Relaxed structures from a DFT study of Ga on Al's site at the threading edge (a-type) dislocation in AlN (P63mc)

They can include metastable forms and reference structures, such as a clean host or a free molecule. Learned potentials proposed many of the starting structures, and made any amorphous part.

The defect in the dipole's cell (Al339GaN340, charge -2), relaxed in r2SCAN:
680
Lattice="26.4386 0 -0.0002 1.6211 26.9622 -0.0001 0 0 9.9566" pbc="T T T"
Al 24.373 21.867 0.033
N 6.077 8.888 1.843
N 8.977 9.063 1.825
N 22.114 16.192 1.829
N 20.733 18.951 1.835
N 18.998 0.132 1.901
N 22.253 0.154 1.903
N 15.713 0.258 1.9
N 25.572 0.315 1.899
N 2.447 0.486 1.897
N 12.385 0.484 1.903
N 5.761 0.656 1.899
N 9.065 0.716 1.905
N 17.427 2.837 1.897
N 20.633 2.799 1.896
N 23.852 2.85 1.898
N 0.683 2.99 1.897
N 14.179 2.973 1.899
N 3.983 3.166 1.898
N 10.833 3.263 1.904
N 7.345 3.388 1.906
N 19.09 5.491 1.891
N 22.223 5.487 1.892
N 15.972 5.577 1.891
N 25.379 5.565 1.893
N 2.123 5.723 1.894
N 12.883 5.742 1.873
N 5.308 5.95 1.896
N 8.35 6.451 1.855
N 17.628 8.241 1.883
N 20.66 8.179 1.884
N 23.703 8.216 1.884
N 14.633 8.392 1.882
N 26.723 8.351 1.883
N 3.242 8.571 1.876
N 11.689 8.591 1.871
N 19.171 10.912 1.876
N 22.153 10.889 1.875
N 25.123 11.004 1.877
N 16.22 11.066 1.879
N 1.607 11.232 1.88
N 13.297 11.269 1.878
N 4.505 11.485 1.868
N 10.453 11.588 1.859
N 7.441 11.661 1.853
N 20.656 13.566 1.862
N 23.611 13.633 1.866
N 17.733 13.728 1.873
N 26.506 13.904 1.88
N 14.827 13.956 1.879
N 2.989 14.123 1.876
N 11.932 14.199 1.874
N 5.941 14.291 1.872
N 8.948 14.314 1.87
N 19.231 16.354 1.857
N 16.355 16.635 1.877
N 24.958 16.57 1.879
N 1.464 16.772 1.878
N 13.437 16.85 1.879
N 4.431 16.936 1.879
N 7.443 17.006 1.879
N 10.458 16.977 1.879
N 23.29 19.22 1.879
N 17.967 19.29 1.867
N 26.283 19.37 1.856
N 15.035 19.497 1.88
N 2.85 19.565 1.885
N 12.027 19.631 1.884
N 5.906 19.668 1.885
N 8.975 19.691 1.885
N 20.303 21.758 1.906
N 16.985 22.034 1.896
N 24.285 21.967 1.869
N 27.558 22.147 1.881
N 13.769 22.23 1.893
N 4.27 22.27 1.893
N 10.598 22.337 1.893
N 7.438 22.35 1.893
N 22.244 24.388 1.91
N 18.89 24.504 1.903
N 25.647 24.617 1.903
N 15.554 24.738 1.898
N 2.523 24.795 1.897
N 5.794 24.94 1.896
N 12.27 24.94 1.898
N 9.039 25.013 1.898
Al 10.11 7.643 2.446
Al 22.113 17.911 2.438
Al 21.734 20.464 2.421
Ga 25.917 21.185 2.443
Al 19.019 1.941 2.477
Al 22.246 1.959 2.478
Al 15.768 2.059 2.478
Al 25.518 2.1 2.478
Al 2.376 2.272 2.478
Al 12.456 2.292 2.481
Al 5.713 2.465 2.474
Al 9.082 2.563 2.473
Al 17.499 4.638 2.48
Al 20.65 4.597 2.48
Al 23.817 4.646 2.481
Al 0.576 4.778 2.48
Al 14.353 4.767 2.484
Al 3.798 4.955 2.478
Al 11.221 5.049 2.547
Al 7.088 5.219 2.467
Al 19.123 7.286 2.482
Al 22.191 7.281 2.482
Al 16.075 7.374 2.481
Al 25.257 7.359 2.483
Al 1.851 7.511 2.483
Al 13.065 7.527 2.473
Al 4.807 7.72 2.475
Al 7.592 8.061 2.458
Al 17.652 10.03 2.48
Al 20.656 9.966 2.48
Al 23.67 10.005 2.481
Al 26.653 10.145 2.481
Al 14.69 10.184 2.477
Al 3.144 10.365 2.477
Al 11.756 10.379 2.469
Al 6.031 10.636 2.472
Al 8.932 10.755 2.46
Al 19.158 12.688 2.477
Al 22.151 12.666 2.475
Al 25.126 12.789 2.478
Al 16.217 12.856 2.478
Al 1.595 13.032 2.478
Al 13.302 13.067 2.474
Al 4.511 13.258 2.478
Al 10.414 13.336 2.478
Al 7.449 13.406 2.477
Al 20.641 15.323 2.468
Al 23.628 15.402 2.471
Al 17.723 15.511 2.474
Al 26.491 15.71 2.474
Al 14.832 15.756 2.476
Al 2.988 15.909 2.479
Al 11.916 15.974 2.48
Al 5.951 16.06 2.48
Al 8.943 16.082 2.48
Al 19.271 18.124 2.46
Al 16.44 18.436 2.475
Al 24.835 18.398 2.458
Al 1.384 18.561 2.476
Al 13.496 18.638 2.478
Al 4.399 18.718 2.479
Al 7.444 18.786 2.48
Al 10.486 18.758 2.479
Al 18.528 21.022 2.455
Al 2.713 21.345 2.474
Al 15.316 21.271 2.469
Al 12.153 21.416 2.475
Al 5.869 21.453 2.477
Al 9.011 21.477 2.477
Al 20.532 23.56 2.464
Al 24.008 23.659 2.454
Al 17.161 23.816 2.47
Al 27.348 23.903 2.469
Al 13.867 24.022 2.473
Al 4.189 24.054 2.474
Al 7.428 24.144 2.475
Al 10.637 24.132 2.475
Al 22.246 26.216 2.472
Al 18.949 26.311 2.474
Al 25.571 26.392 2.472
Al 15.623 26.534 2.476
Al 2.45 26.573 2.477
Al 5.759 26.734 2.475
Al 9.045 26.824 2.473
Al 12.304 26.751 2.474
N 7.522 8.032 4.321
N 6.022 10.626 4.345
N 8.907 10.772 4.316
N 20.632 15.292 4.342
N 23.649 15.366 4.348
N 22.126 17.852 4.302
N 19.269 18.095 4.328
N 19.022 1.958 4.388
N 22.25 1.982 4.387
N 15.773 2.078 4.387
N 25.519 2.13 4.385
N 2.373 2.3 4.386
N 12.474 2.269 4.387
N 5.711 2.49 4.392
N 9.07 2.566 4.397
N 17.502 4.645 4.382
N 20.652 4.607 4.382
N 23.817 4.659 4.382
N 0.573 4.793 4.381
N 14.352 4.777 4.383
N 11.22 4.949 4.377
N 3.798 4.969 4.384
N 7.116 5.218 4.393
N 19.123 7.283 4.374
N 22.19 7.279 4.374
N 16.078 7.368 4.372
N 25.251 7.354 4.373
N 1.832 7.498 4.368
N 13.077 7.517 4.36
N 4.764 7.698 4.356
N 10.071 7.712 4.367
N 17.646 10.016 4.368
N 20.655 9.955 4.368
N 23.673 9.992 4.368
N 26.659 10.126 4.368
N 14.686 10.168 4.366
N 3.145 10.346 4.366
N 11.744 10.358 4.369
N 22.155 12.648 4.36
N 19.147 12.668 4.36
N 16.204 12.835 4.365
N 25.144 12.764 4.363
N 1.609 13.01 4.369
N 13.286 13.045 4.369
N 4.52 13.245 4.362
N 10.399 13.324 4.355
N 7.446 13.402 4.35
N 17.71 15.488 4.358
N 14.819 15.733 4.369
N 26.507 15.685 4.365
N 2.999 15.895 4.368
N 11.905 15.959 4.366
N 5.956 16.053 4.365
N 8.94 16.074 4.364
N 16.442 18.413 4.366
N 24.859 18.367 4.359
N 1.384 18.554 4.372
N 13.495 18.625 4.373
N 4.402 18.714 4.373
N 7.445 18.784 4.373
N 10.486 18.753 4.373
N 21.728 20.531 4.369
N 18.539 21.027 4.386
N 25.977 21.177 4.418
N 15.323 21.273 4.385
N 2.71 21.352 4.382
N 12.156 21.419 4.382
N 5.868 21.46 4.382
N 9.012 21.481 4.381
N 20.537 23.589 4.393
N 24.008 23.726 4.384
N 17.166 23.835 4.387
N 27.347 23.928 4.389
N 13.866 24.036 4.387
N 4.19 24.075 4.386
N 10.635 24.142 4.385
N 7.429 24.157 4.385
N 22.25 26.243 4.395
N 18.951 26.335 4.39
N 25.572 26.436 4.385
N 15.629 26.546 4.388
N 2.45 26.604 4.388
N 5.76 26.759 4.388
N 9.041 26.838 4.389
N 12.298 26.762 4.391
Al 10.857 3.269 4.936
Al 12.782 5.737 4.934
Al 5.34 5.971 4.944
Al 8.503 6.522 4.918
Al 11.631 8.515 4.944
Al 6.066 8.863 4.95
Al 8.917 9.054 4.924
Al 20.785 18.916 4.926
Al 20.334 21.758 4.943
Al 18.998 0.151 4.964
Al 22.256 0.178 4.965
Al 15.711 0.284 4.963
Al 25.573 0.344 4.968
Al 2.447 0.515 4.966
Al 12.391 0.496 4.959
Al 5.764 0.684 4.962
Al 9.062 0.733 4.959
Al 20.633 2.813 4.966
Al 17.423 2.854 4.963
Al 23.854 2.869 4.965
Al 0.683 3.013 4.964
Al 14.167 2.998 4.954
Al 3.987 3.194 4.96
Al 7.362 3.415 4.952
Al 19.084 5.496 4.966
Al 22.221 5.493 4.966
Al 15.952 5.581 4.96
Al 25.378 5.573 4.964
Al 2.126 5.732 4.958
Al 17.617 8.232 4.967
Al 20.656 8.175 4.969
Al 23.702 8.212 4.969
Al 26.723 8.341 4.968
Al 14.609 8.372 4.961
Al 3.238 8.551 4.964
Al 19.162 10.899 4.97
Al 22.155 10.88 4.97
Al 16.204 11.045 4.967
Al 25.133 10.991 4.97
Al 1.618 11.213 4.966
Al 13.275 11.232 4.962
Al 4.514 11.466 4.964
Al 7.438 11.646 4.957
Al 10.425 11.551 4.958
Al 20.652 13.551 4.968
Al 23.623 13.618 4.968
Al 17.722 13.711 4.966
Al 14.811 13.929 4.966
Al 26.518 13.887 4.965
Al 3 14.107 4.968
Al 11.913 14.171 4.966
Al 5.947 14.277 4.966
Al 8.943 14.297 4.964
Al 22.121 16.176 4.961
Al 19.235 16.341 4.96
Al 16.351 16.612 4.965
Al 24.962 16.554 4.957
Al 1.464 16.762 4.97
Al 13.429 16.828 4.97
Al 4.433 16.926 4.971
Al 7.443 16.997 4.969
Al 10.454 16.963 4.969
Al 23.263 19.132 4.983
Al 18.006 19.263 4.968
Al 26.256 19.391 4.987
Al 15.054 19.481 4.972
Al 2.838 19.56 4.974
Al 12.034 19.623 4.972
Al 5.902 19.665 4.972
Al 8.976 19.687 4.971
Al 17.005 22.04 4.96
Al 27.525 22.143 4.981
Al 13.778 22.237 4.967
Al 4.259 22.28 4.97
Al 10.6 22.343 4.968
Al 7.435 22.358 4.969
Al 22.25 24.411 4.969
Al 18.897 24.524 4.963
Al 25.652 24.66 4.978
Al 2.516 24.816 4.97
Al 15.561 24.755 4.964
Al 5.792 24.96 4.967
Al 9.038 25.028 4.965
Al 12.269 24.955 4.965
Al 24.481 22.074 5.073
N 11.654 8.56 6.847
N 6.068 8.888 6.816
N 8.931 9.113 6.79
N 4.502 11.485 6.846
N 10.448 11.591 6.837
N 7.43 11.676 6.83
N 20.657 13.567 6.842
N 23.611 13.635 6.844
N 5.937 14.296 6.849
N 8.947 14.317 6.848
N 22.115 16.197 6.817
N 19.231 16.353 6.834
N 24.96 16.575 6.848
N 20.73 18.932 6.782
N 23.296 19.223 6.85
N 17.967 19.288 6.849
N 24.387 21.966 6.849
N 18.999 0.13 6.88
N 22.254 0.153 6.881
N 15.712 0.257 6.878
N 25.572 0.316 6.879
N 2.448 0.487 6.876
N 12.391 0.456 6.875
N 5.764 0.657 6.878
N 9.062 0.703 6.882
N 17.425 2.838 6.876
N 20.632 2.799 6.875
N 23.852 2.85 6.876
N 0.685 2.991 6.875
N 14.17 2.972 6.877
N 3.991 3.17 6.875
N 10.843 3.187 6.865
N 7.365 3.386 6.882
N 19.085 5.492 6.87
N 22.222 5.487 6.871
N 15.956 5.58 6.868
N 25.382 5.565 6.872
N 2.134 5.725 6.874
N 12.82 5.749 6.852
N 5.354 5.963 6.875
N 8.52 6.449 6.858
N 17.623 8.241 6.862
N 20.658 8.179 6.863
N 23.702 8.216 6.863
N 14.618 8.389 6.858
N 26.724 8.351 6.862
N 3.242 8.57 6.855
N 19.17 10.912 6.854
N 22.153 10.89 6.854
N 25.123 11.004 6.856
N 16.218 11.064 6.857
N 1.606 11.233 6.858
N 13.293 11.261 6.854
N 17.733 13.727 6.851
N 26.505 13.905 6.857
N 14.826 13.953 6.858
N 2.987 14.124 6.855
N 11.932 14.199 6.852
N 16.355 16.634 6.856
N 1.462 16.774 6.855
N 13.437 16.849 6.857
N 4.429 16.938 6.857
N 7.442 17.007 6.857
N 10.459 16.977 6.857
N 26.282 19.404 6.858
N 15.035 19.496 6.858
N 2.849 19.565 6.86
N 12.027 19.631 6.862
N 5.905 19.668 6.863
N 8.974 19.69 6.863
N 20.287 21.761 6.857
N 16.981 22.034 6.865
N 27.535 22.128 6.868
N 13.768 22.228 6.87
N 4.268 22.27 6.868
N 7.436 22.349 6.87
N 10.596 22.335 6.87
N 22.248 24.377 6.89
N 18.89 24.502 6.88
N 25.649 24.624 6.883
N 15.556 24.73 6.875
N 2.522 24.792 6.874
N 5.793 24.94 6.874
N 12.269 24.933 6.876
N 9.037 25.009 6.876
Al 7.148 5.218 7.436
Al 7.579 8.063 7.417
Al 11.75 10.382 7.444
Al 6.029 10.638 7.45
Al 8.917 10.788 7.448
Al 22.118 17.919 7.435
Al 19.272 18.12 7.444
Al 21.624 20.456 7.436
Al 18.509 21.026 7.435
Al 25.968 21.176 7.45
Al 15.313 21.271 7.445
Al 20.525 23.556 7.447
Al 17.16 23.812 7.448
Al 19.019 1.94 7.456
Al 22.246 1.958 7.457
Al 15.769 2.058 7.456
Al 25.519 2.101 7.459
Al 12.477 2.235 7.466
Al 2.379 2.274 7.456
Al 5.719 2.468 7.452
Al 9.077 2.538 7.455
Al 17.493 4.639 7.458
Al 20.648 4.598 7.459
Al 23.818 4.646 7.459
Al 0.582 4.779 7.458
Al 11.341 4.841 7.53
Al 14.346 4.767 7.459
Al 3.818 4.96 7.451
Al 19.12 7.287 7.46
Al 22.19 7.281 7.46
Al 16.069 7.377 7.46
Al 25.257 7.359 7.462
Al 1.852 7.511 7.462
Al 13.057 7.533 7.463
Al 4.806 7.723 7.457
Al 10.049 7.806 7.468
Al 17.651 10.03 7.459
Al 20.656 9.966 7.459
Al 23.669 10.005 7.459
Al 26.652 10.145 7.46
Al 14.689 10.183 7.457
Al 3.143 10.366 7.455
Al 19.158 12.689 7.456
Al 22.152 12.667 7.454
Al 25.126 12.79 7.457
Al 16.217 12.855 7.456
Al 1.594 13.033 7.456
Al 13.301 13.065 7.452
Al 4.51 13.259 7.456
Al 10.414 13.341 7.456
Al 7.444 13.416 7.457
Al 20.641 15.325 7.45
Al 23.632 15.405 7.452
Al 17.723 15.509 7.453
Al 26.491 15.712 7.455
Al 14.831 15.755 7.455
Al 2.986 15.91 7.458
Al 11.916 15.975 7.458
Al 5.949 16.064 7.459
Al 8.943 16.084 7.459
Al 16.439 18.434 7.455
Al 24.847 18.399 7.458
Al 1.384 18.564 7.459
Al 13.495 18.637 7.457
Al 4.398 18.72 7.459
Al 7.443 18.787 7.458
Al 10.486 18.758 7.458
Al 2.712 21.346 7.454
Al 12.152 21.416 7.452
Al 5.867 21.453 7.455
Al 9.01 21.476 7.455
Al 24.013 23.643 7.465
Al 27.349 23.898 7.453
Al 13.867 24.018 7.45
Al 4.189 24.053 7.453
Al 7.427 24.142 7.454
Al 10.636 24.129 7.453
Al 22.249 26.21 7.454
Al 18.949 26.309 7.452
Al 25.57 26.392 7.462
Al 15.629 26.521 7.455
Al 2.45 26.572 7.456
Al 5.76 26.735 7.453
Al 12.303 26.74 7.452
Al 9.043 26.818 7.452
N 14.35 4.779 9.349
N 11.228 4.956 9.303
N 7.103 5.214 9.349
N 16.078 7.368 9.349
N 1.832 7.498 9.347
N 13.079 7.522 9.338
N 4.766 7.697 9.338
N 10.082 7.717 9.341
N 7.524 8.044 9.272
N 17.648 10.018 9.346
N 20.655 9.956 9.346
N 23.673 9.992 9.347
N 26.659 10.126 9.347
N 14.687 10.168 9.344
N 3.146 10.344 9.344
N 11.746 10.361 9.338
N 6.023 10.625 9.322
N 8.909 10.767 9.303
N 22.156 12.65 9.338
N 19.151 12.674 9.339
N 16.205 12.836 9.344
N 25.144 12.764 9.342
N 1.611 13.007 9.347
N 13.287 13.045 9.346
N 4.521 13.243 9.339
N 10.4 13.323 9.332
N 7.447 13.401 9.33
N 20.644 15.308 9.322
N 23.654 15.369 9.326
N 17.712 15.488 9.336
N 14.82 15.733 9.347
N 26.513 15.676 9.346
N 3.002 15.892 9.346
N 11.905 15.959 9.345
N 5.957 16.052 9.344
N 8.941 16.074 9.343
N 22.17 17.904 9.293
N 19.277 18.095 9.313
N 24.896 18.331 9.335
N 16.441 18.413 9.345
N 1.407 18.547 9.348
N 21.534 20.534 9.322
N 26.058 21.183 9.349
N 19.023 1.956 9.366
N 22.25 1.976 9.366
N 15.772 2.08 9.364
N 25.516 2.122 9.364
N 2.372 2.299 9.363
N 12.47 2.277 9.371
N 5.709 2.49 9.369
N 9.069 2.573 9.377
N 17.501 4.645 9.358
N 20.652 4.605 9.359
N 23.817 4.657 9.36
N 0.571 4.79 9.358
N 3.794 4.967 9.354
N 19.124 7.283 9.352
N 22.19 7.278 9.352
N 25.251 7.354 9.351
N 13.495 18.624 9.351
N 4.409 18.713 9.352
N 7.448 18.783 9.352
N 10.486 18.752 9.351
N 18.487 21.042 9.364
N 15.31 21.276 9.362
N 2.734 21.354 9.358
N 12.153 21.419 9.36
N 5.875 21.461 9.36
N 9.013 21.482 9.359
N 20.516 23.589 9.374
N 23.998 23.664 9.373
N 17.156 23.84 9.366
N 27.356 23.932 9.365
N 13.863 24.038 9.365
N 4.193 24.076 9.365
N 10.635 24.143 9.364
N 7.43 24.159 9.364
N 22.251 26.231 9.373
N 18.947 26.338 9.368
N 25.566 26.41 9.372
N 2.452 26.604 9.365
N 15.624 26.552 9.368
N 5.761 26.76 9.366
N 9.042 26.84 9.368
N 12.298 26.766 9.369
Al 18.999 0.146 9.941
Al 22.256 0.167 9.943
Al 15.71 0.287 9.942
Al 25.567 0.331 9.945
Al 2.446 0.514 9.944
Al 12.388 0.503 9.948
Al 5.764 0.685 9.941
Al 9.063 0.737 9.941
Al 20.634 2.81 9.943
Al 17.424 2.853 9.941
Al 23.853 2.865 9.943
Al 0.681 3.009 9.941
Al 14.17 3.003 9.939
Al 3.984 3.193 9.937
Al 10.845 3.289 9.946
Al 7.353 3.418 9.935
Al 19.084 5.495 9.944
Al 22.221 5.492 9.944
Al 15.952 5.581 9.942
Al 25.377 5.572 9.941
Al 2.123 5.729 9.935
Al 12.791 5.746 9.932
Al 5.326 5.965 9.924
Al 8.431 6.523 9.921
Al 17.618 8.233 9.946
Al 20.656 8.175 9.947
Al 23.702 8.212 9.947
Al 26.723 8.341 9.946
Al 14.613 8.374 9.946
Al 11.643 8.527 9.947
Al 3.238 8.55 9.944
Al 6.07 8.863 9.932
Al 8.919 9.048 9.925
Al 19.164 10.903 9.948
Al 22.155 10.882 9.948
Al 16.205 11.046 9.946
Al 25.133 10.991 9.948
Al 1.618 11.212 9.945
Al 13.276 11.233 9.943
Al 4.514 11.465 9.942
Al 7.438 11.644 9.938
Al 10.428 11.551 9.939
Al 20.658 13.562 9.945
Al 23.623 13.623 9.946
Al 17.723 13.711 9.945
Al 14.812 13.929 9.944
Al 26.521 13.884 9.943
Al 3.001 14.105 9.946
Al 11.913 14.171 9.945
Al 5.947 14.276 9.945
Al 8.944 14.297 9.943
Al 22.137 16.211 9.929
Al 19.237 16.343 9.939
Al 16.353 16.613 9.943
Al 24.97 16.554 9.939
Al 1.467 16.76 9.947
Al 13.43 16.828 9.948
Al 4.435 16.925 9.949
Al 7.444 16.997 9.948
Al 10.455 16.963 9.948
Al 20.796 18.921 9.928
Al 18.006 19.267 9.942
Al 23.331 19.278 9.921
Al 26.269 19.396 9.935
Al 15.052 19.481 9.949
Al 12.034 19.624 9.95
Al 5.906 19.666 9.95
Al 8.977 19.688 9.949
Al 20.266 21.759 9.938
Al 16.981 22.046 9.945
Al 27.54 22.145 9.947
Al 13.771 22.239 9.946
Al 10.599 22.345 9.947
Al 7.438 22.36 9.948
Al 22.255 24.387 9.943
Al 18.891 24.529 9.942
Al 2.516 24.816 9.948
Al 15.556 24.76 9.945
Al 5.793 24.962 9.946
Al 9.039 25.03 9.944
Al 12.268 24.959 9.944
Al 2.847 19.562 9.951
Al 4.268 22.282 9.95
Al 25.63 24.605 9.952
